Relaxed point defects in SrRu2O6 (P-31m)

Each is one defect in a periodic cell, named by the atoms that it adds and removes. Nearby atoms may have rearranged, and its site needn't be the most stable one. Unless it was free, the lattice is the bulk crystal's, which may come from another functional.

One O vacancy (O47Ru16Sr8), relaxed in r2SCAN:
71
Lattice="5.2157 -9.0339 0 -10.4315 0 0 0 0 -10.5094" pbc="T T T"
Sr -7.807 -4.488 -10.468
Sr -2.591 -4.549 -10.468
Sr -5.149 -0.001 -10.497
O -3.567 -6.393 -8.995
O -8.782 -2.643 -8.995
O -6.176 -7.368 -8.945
O -0.949 -7.37 -8.897
O 1.66 -6.233 -8.928
O -5.79 -4.538 -8.947
O -0.574 -4.497 -8.947
O -3.556 -2.803 -8.928
O -6.165 -1.666 -8.896
O -0.96 -1.668 -8.945
O -3.232 -0.001 -8.899
Ru 2.638 -7.524 -7.87
Ru -5.153 -6.072 -7.928
Ru 0.029 -6.003 -7.862
Ru -5.187 -3.033 -7.862
Ru 0.063 -2.964 -7.928
Ru -2.578 -1.512 -7.87
Ru -2.544 -7.62 -7.838
Ru -7.76 -1.416 -7.839
O -4.197 -7.423 -6.886
O -4.485 -4.575 -6.891
O 0.731 -4.461 -6.891
O -9.412 -1.613 -6.886
O 1.038 -7.284 -6.798
O -6.768 -6.236 -6.843
O -1.528 -6.191 -6.783
O -6.743 -2.844 -6.782
O -1.552 -2.8 -6.843
O -4.177 -1.752 -6.798
O -1.96 -0.001 -6.806
O -7.135 -0.001 -6.703
Sr -7.782 -4.55 -5.258
Sr -2.567 -4.485 -5.258
Sr -5.112 -0.001 -5.231
Sr 0.001 -0.001 -5.226
O -6.164 -7.307 -3.663
O -3.553 -6.224 -3.663
O 1.655 -6.246 -3.667
O -5.804 -4.5 -3.672
O -0.588 -4.536 -3.672
O -8.769 -2.812 -3.663
O -3.561 -2.789 -3.667
O -0.949 -1.729 -3.663
O -3.172 -0.001 -3.656
O -0.952 -7.354 -3.642
O -6.168 -1.682 -3.642
O -8.443 -0.001 -3.64
Ru -2.579 -7.531 -2.604
Ru 2.656 -7.522 -2.605
Ru -5.176 -6.004 -2.614
Ru 0.036 -6.039 -2.611
Ru -5.18 -2.997 -2.611
Ru 0.039 -3.032 -2.614
Ru -7.795 -1.505 -2.604
Ru -2.56 -1.513 -2.604
O -4.201 -7.307 -1.554
O 1.034 -7.328 -1.558
O -6.799 -6.207 -1.563
O -1.581 -6.234 -1.556
O -4.541 -4.503 -1.567
O 0.675 -4.532 -1.567
O -6.797 -2.802 -1.556
O -1.584 -2.829 -1.563
O -9.417 -1.729 -1.554
O -4.182 -1.708 -1.558
O -1.922 -0.001 -1.551
O -7.199 -0.001 -1.512
Sr -10.426 -0.001 -0.032
